Relaxed structures: amorphous Fe44Ni33B23

A learned potential made each cell by melting and quenching, and DFT then relaxed it at 0 K.

A cell of the glass, with its volume free (B22Fe43Ni32), relaxed in r2SCAN:
97
Lattice="9.9262 0 0 0 9.9262 0 0 0 9.9262" pbc="T T T"
Ni 1.181 8.914 0.068
Ni 5.028 0.241 0.241
Fe 7.471 0.419 0.31
Ni 2.61 0.976 0.27
Fe 2.854 6.748 0.298
B 6.697 4.166 0.414
B 4.869 7.898 0.422
Fe 8.495 3.038 0.522
Ni 6.312 6.207 0.49
Fe 2.435 3.513 0.873
Fe 4.632 4.462 1.014
B 9.519 9.911 1.035
Ni 6.103 2.309 1.09
Fe 8.58 5.479 1.064
B 4.123 1.864 1.185
Fe 0.595 1.855 1.319
Fe 8.79 7.962 1.278
Ni 3.428 8.855 1.446
B 0.212 3.97 1.529
Fe 0.957 5.895 1.524
Ni 6.35 8.478 1.704
B 2.932 5.367 1.929
Ni 8.116 1.512 2.312
Fe 4.724 6.705 2.346
Ni 6.769 4.137 2.533
Fe 1.181 9.219 2.485
Fe 5.298 0.435 2.61
B 8.995 9.603 2.74
Fe 2.679 1.299 2.775
B 9.492 2.969 2.802
Ni 7.321 6.54 2.835
Ni 4.525 2.74 2.894
Ni 2.427 7.127 2.913
Fe 1.686 3.653 3.097
Ni 9.245 4.885 3.281
Fe 9.802 7.343 3.338
B 7.85 8.414 3.34
B 6.446 2.077 3.402
Ni 3.74 4.784 3.629
Ni 0.173 1.307 3.731
Ni 3.561 9.087 3.803
Ni 7.468 0.328 4.234
B 1.656 0.164 4.344
B 7.515 4.928 4.323
Fe 5.86 8.299 4.253
Fe 8.15 2.928 4.4
Ni 5.739 5.739 4.411
Ni 1.224 5.788 4.581
Ni 5.745 3.411 4.776
Fe 9.535 9.132 4.886
Fe 3.674 6.787 4.972
Fe 5.133 0.9 5.06
Fe 0.615 3.28 5.136
B 2.518 4.521 5.124
Fe 7.922 7.04 5.103
Fe 1.741 8.168 5.142
Fe 3.151 2.602 5.174
B 3.054 0.428 5.299
B 9.132 1.536 5.47
Ni 9.017 4.966 5.728
Fe 1.19 1.161 6.198
Ni 4.1 8.811 6.167
Fe 7.18 1.701 6.306
Ni 4.115 4.853 6.414
Ni 0.266 6.811 6.479
Fe 5.753 6.762 6.509
Fe 6.933 4.403 6.569
Ni 7.001 8.955 6.555
B 8.974 8.314 6.733
Fe 5.123 2.697 6.919
Ni 9.034 0.333 6.989
Fe 1.513 4.598 6.972
Fe 3.295 1.033 7.288
Fe 9.192 2.965 7.338
B 3.204 3.233 7.337
Fe 2.596 6.867 7.357
Ni 7.964 6.787 7.541
Ni 1.075 8.806 7.474
B 9.58 5.187 7.622
B 5.267 8.419 7.625
Ni 5.532 0.463 7.844
B 7.483 0.354 8.183
Fe 1.705 2.499 8.429
B 1.719 0.383 8.489
Ni 5.58 4.509 8.579
Fe 4.633 6.62 8.627
Fe 6.97 2.415 8.681
Ni 3.145 4.698 8.77
Fe 7.962 4.827 8.799
Fe 3.445 8.859 8.758
Fe 8.871 8.774 8.925
Fe 9.736 1.154 9.106
Fe 4.308 2.478 9.146
Fe 0.304 6.674 9.056
Ni 6.491 8.32 9.117
Fe 0.497 4.282 9.385
B 8.039 6.944 9.535

A cell of the glass, with its volume free (B24Fe45Ni34), relaxed in r2SCAN:
103
Lattice="10.1103 0 0 0 10.1103 0 0 0 10.1103" pbc="T T T"
Fe 5.643 5.218 0.081
Fe 4.687 7.577 0.149
B 3.096 9.207 0.086
Fe 8.057 2.882 0.242
Ni 0.607 5.924 0.189
Fe 3.034 1.412 0.36
Fe 8.345 5.297 0.496
Ni 9.034 7.756 0.542
B 5.278 1.065 0.67
B 1.577 4.181 0.682
Ni 1.031 9.684 0.672
Fe 3.651 3.944 0.813
Ni 6.641 8.681 0.796
Fe 0.574 2.01 0.91
B 0.787 7.625 1.293
Fe 8.879 0.048 1.423
B 6.559 2.13 1.543
Fe 4.345 9.694 1.604
Ni 9.987 4.117 1.7
Fe 6.85 6.576 1.764
Ni 2.676 7.941 1.788
Fe 4.408 5.994 2.088
Fe 6.107 4.058 2.223
Fe 1.989 5.623 2.209
Fe 4.567 2.108 2.26
Fe 6.561 0.279 2.356
Fe 8.498 2.253 2.508
Fe 2.071 3.126 2.536
Ni 9.654 6.556 2.537
Fe 2.316 0.592 2.555
B 3.986 4.012 2.786
Ni 0.28 8.928 2.881
Fe 8.269 4.701 3.137
Fe 5.297 8.099 3.07
Fe 7.94 8.308 3.055
Ni 0.379 1.542 3.45
B 3.276 6.993 3.575
Ni 0.481 4.751 3.925
Ni 4.628 0.552 4.025
Fe 6.663 2.048 4.027
B 3.461 2.612 4.021
Ni 2.761 8.878 4.018
B 4.988 3.532 4.132
Fe 8.434 0.235 4.238
Ni 6.66 6.253 4.212
B 6.382 9.565 4.161
B 6.54 4.217 4.331
Fe 3.075 4.952 4.32
Fe 1.229 7.069 4.334
B 0.973 9.9 4.44
B 4.7 6.577 4.474
Ni 2.524 0.975 5.019
Ni 9.051 3.148 5.021
Fe 1.586 3.106 5.081
B 7.851 4.86 5.243
Ni 9.774 8.583 5.444
Fe 4.69 8.708 5.379
Fe 7.235 8.238 5.504
B 1.485 5.381 5.607
Ni 9.384 6.125 5.63
Ni 5.143 4.949 5.726
Ni 0.099 1.051 5.768
B 8.005 1.618 5.796
Ni 4.366 2.547 5.836
Ni 6.299 0.477 5.882
Fe 3.248 6.764 5.938
B 5.447 6.957 6.121
Fe 6.831 3.288 6.217
Fe 1.86 9.17 6.355
B 8.592 4.421 6.815
Fe 7.212 6.153 6.836
Ni 4.071 0.263 6.883
Ni 0.477 4.219 6.891
Fe 8.436 10.029 7.01
Fe 2.992 4.518 7.055
B 8.631 7.742 7.071
Ni 1.899 2 7.162
Fe 1.258 6.78 7.217
Ni 8.844 2.42 7.485
B 5.187 3.723 7.472
Fe 6.112 8.583 7.646
B 0.474 0.619 7.657
Fe 6.402 1.629 7.911
Fe 3.617 8.121 7.908
Fe 4.999 6.022 7.997
Fe 0.08 8.683 8.197
Fe 3.998 2.096 8.316
Fe 9.243 6.06 8.269
Fe 7.231 4.293 8.494
B 1.194 5.179 8.484
Ni 2.24 10.105 8.604
B 4.261 4.139 8.889
B 1.147 1.681 9.014
Ni 7.986 9.023 9.008
Ni 2.154 3.438 9.083
Fe 9.884 3.748 9.231
Ni 4.789 9.974 9.22
Ni 9.435 0.866 9.276
Ni 7.048 6.858 9.257
Fe 3.021 5.8 9.482
Ni 1.813 7.827 9.544
Ni 7.054 0.783 10.034
Ni 5.613 2.849 9.959

A cell of the glass, with its volume free (B22Fe43Ni32), relaxed in r2SCAN:
97
Lattice="9.9014 0 0 0 9.9014 0 0 0 9.9014" pbc="T T T"
Ni 7.096 1.274 0.257
Ni 4.64 6.877 0.515
Fe 8.062 8.722 0.514
B 8.953 1.845 0.636
B 3.794 0.281 0.725
Fe 2.648 3.531 0.907
Fe 5.659 9.285 1.03
Fe 0.832 7.872 1.09
Fe 4.81 2.051 1.237
Ni 4.906 4.441 1.34
Ni 2.506 5.903 1.25
Fe 7.134 3.311 1.45
Ni 0.02 0.281 1.529
Fe 0.054 3.401 1.561
Fe 2.283 1.264 1.737
B 0.48 5.845 1.666
Fe 6.721 6.973 1.657
Fe 3.168 8.4 1.681
Fe 8.361 5.301 1.916
B 6.33 1.076 2.139
B 5.064 8.045 2.545
Fe 8.228 1.559 2.582
Fe 8.999 7.751 2.842
Fe 4.085 6.064 2.935
Fe 4.341 0.372 3.045
Ni 3.577 3.07 3.079
Ni 1.573 4.517 3.058
Ni 6.33 4.909 3.159
Ni 1.479 6.949 3.188
Fe 6.965 9.281 3.17
Fe 1.513 9.345 3.331
B 9.775 5.61 3.364
Fe 0.578 1.893 3.478
B 9.165 9.894 3.521
Fe 5.986 2.52 3.61
B 2.617 1.347 3.757
Ni 8.941 3.735 3.83
Fe 6.081 7.119 4.086
Fe 3.687 8.125 4.263
Ni 8.092 5.888 4.574
B 7.132 3.962 4.7
Ni 4.565 4.459 4.83
Fe 8.098 1.56 5.032
Ni 2.655 6.081 4.956
Ni 5.824 0.68 5.221
B 1.795 1.862 5.202
Fe 2.216 3.826 5.246
Fe 8.543 8.631 5.169
B 6.484 8.735 5.176
Fe 3.984 2.127 5.258
Ni 0.395 5.424 5.327
Fe 0.355 0.445 5.362
B 0.253 2.826 5.438
Fe 0.957 7.86 5.366
Fe 2.849 0.021 5.531
B 6.263 5.332 5.573
Ni 4.628 6.553 6.002
Ni 6.072 3.176 6.192
Ni 8.445 3.784 6.216
B 8.968 6.757 6.198
Ni 6.944 7.108 6.369
B 7.1 9.565 6.563
Fe 5.045 8.716 6.746
B 8.735 0.151 6.902
Ni 2.833 7.875 6.932
Ni 2.09 1.761 7.167
Ni 9.599 1.915 7.204
Fe 2.631 5.438 7.233
Ni 3.867 3.423 7.278
Ni 4.78 1.1 7.406
Fe 0.666 4.073 7.358
Ni 0.916 9.355 7.464
Fe 7.28 1.77 7.647
Ni 5.638 5.265 7.619
Fe 0.572 6.762 7.607
B 2.939 9.87 7.642
B 7.12 3.948 7.813
Ni 8.245 5.618 7.799
Fe 8.562 8.188 7.806
B 4.293 6.86 8.135
Ni 6.579 9.578 8.505
B 2.361 3.578 8.588
Fe 6.451 7.276 8.904
Ni 9.167 0.432 9.035
Fe 5.587 3.099 9.016
Fe 4.145 8.912 8.967
Fe 3.322 1.738 9.188
Fe 8.604 3.493 9.205
Ni 3.788 5.007 9.216
Fe 2.3 7.202 9.207
B 0.183 8.373 9.156
B 5.199 0.841 9.427
Fe 0.869 2.256 9.38
Ni 0.98 4.911 9.535
Fe 1.838 9.746 9.687
Ni 6.805 5.119 9.78
Fe 9.041 6.543 9.878

A cell of the glass, with its volume free (B24Fe45Ni34), relaxed in r2SCAN:
103
Lattice="10.1192 0 0 0 10.1192 0 0 0 10.1192" pbc="T T T"
Fe 7.388 3.304 0.161
Fe 3.973 4.862 0.344
B 4.369 7.182 0.411
Ni 4.917 0.89 0.587
Fe 9.73 3.847 0.693
Fe 1.659 8.014 0.668
Fe 0.965 1.867 0.814
Fe 8.54 1.136 0.905
Fe 1.622 5.051 1.088
Fe 6.006 5.868 1.064
Fe 5.204 3.111 1.274
B 1.607 9.979 1.51
Fe 9.947 6.64 1.625
Fe 3.664 9.131 1.556
Ni 8.112 5.114 1.664
Fe 7.675 7.519 1.726
B 5.395 7.68 1.877
Ni 3.013 1.37 2.048
Ni 6.208 9.492 2.032
Ni 9.913 9.053 2.063
B 8.089 9.575 2.088
Ni 3.608 6.575 2.175
B 4.778 4.927 2.341
Ni 6.67 1.653 2.356
Ni 3.152 3.712 2.402
B 4.727 0.559 2.668
B 9.963 4.884 2.738
Fe 0.931 3.163 2.754
Fe 8.659 3.124 3.087
Ni 6.424 4.028 3.06
Ni 0.929 0.799 3.191
Fe 1.942 8.29 3.173
Ni 1.687 5.579 3.447
Ni 5.848 6.374 3.599
Ni 4.676 8.521 3.593
Fe 8.607 0.706 3.695
Ni 4.765 2.244 3.929
Fe 8.285 5.683 3.936
Ni 7.674 8.559 3.87
Ni 10.008 7.369 4.074
Ni 3.134 0.204 4.158
B 6.9 2.185 4.273
Fe 4.062 4.679 4.252
Fe 5.968 0.129 4.44
B 0.076 2.258 4.437
Fe 2.321 2.652 4.681
Fe 3.532 7.013 4.758
Fe 0.11 4.328 4.88
B 1.554 6.798 4.975
B 9.374 8.973 5.069
Ni 6.578 3.82 5.393
B 6.813 5.877 5.39
Ni 0.168 0.572 5.495
B 3.84 1.434 5.616
Ni 8.515 2.345 5.584
Fe 5.83 7.853 5.726
Fe 1.574 8.769 5.742
Fe 8.259 7.348 5.812
Ni 2.263 5.02 5.942
B 2.221 0.779 5.981
Ni 7.836 10.051 6.047
Ni 5.826 1.542 6.245
Fe 4.973 5.667 6.235
Fe 4.359 3.372 6.26
Fe 8.531 4.898 6.402
Fe 3.914 9.538 6.377
Fe 0.349 6.684 6.582
B 6.028 9.681 6.745
Fe 0.752 2.648 6.762
Fe 3.211 7.19 7.087
B 9.245 0.966 7.196
B 0.434 4.708 7.158
B 7.001 6.314 7.176
Ni 9.499 8.896 7.299
Ni 3.239 1.738 7.623
Fe 1.204 0.311 7.696
Ni 6.473 4.433 7.748
B 5.118 8.468 7.74
Fe 7.494 2.244 7.784
B 1.741 5.738 7.79
B 8.737 6.964 7.807
Ni 7.131 8.252 7.865
Fe 3.617 4.57 8.105
Ni 1.383 8.163 8.356
Ni 5.372 0.283 8.461
Ni 8.959 4.113 8.513
Fe 5.278 6.516 8.629
Fe 8.024 0.152 8.799
B 1.6 1.913 8.826
Ni 9.707 1.941 8.933
Ni 5.227 2.707 8.915
Fe 1.349 3.952 8.934
Ni 3.765 8.523 9.135
Fe 0.122 6.12 9.213
Fe 7.612 6.028 9.369
Fe 2.666 6.411 9.447
B 5.774 4.577 9.558
B 6.601 1.373 9.736
Fe 2.683 0.29 9.753
Fe 8.953 8.096 9.783
Ni 0.281 9.91 9.884
Fe 6.083 8.424 10.039
Fe 3.091 2.687 10.066
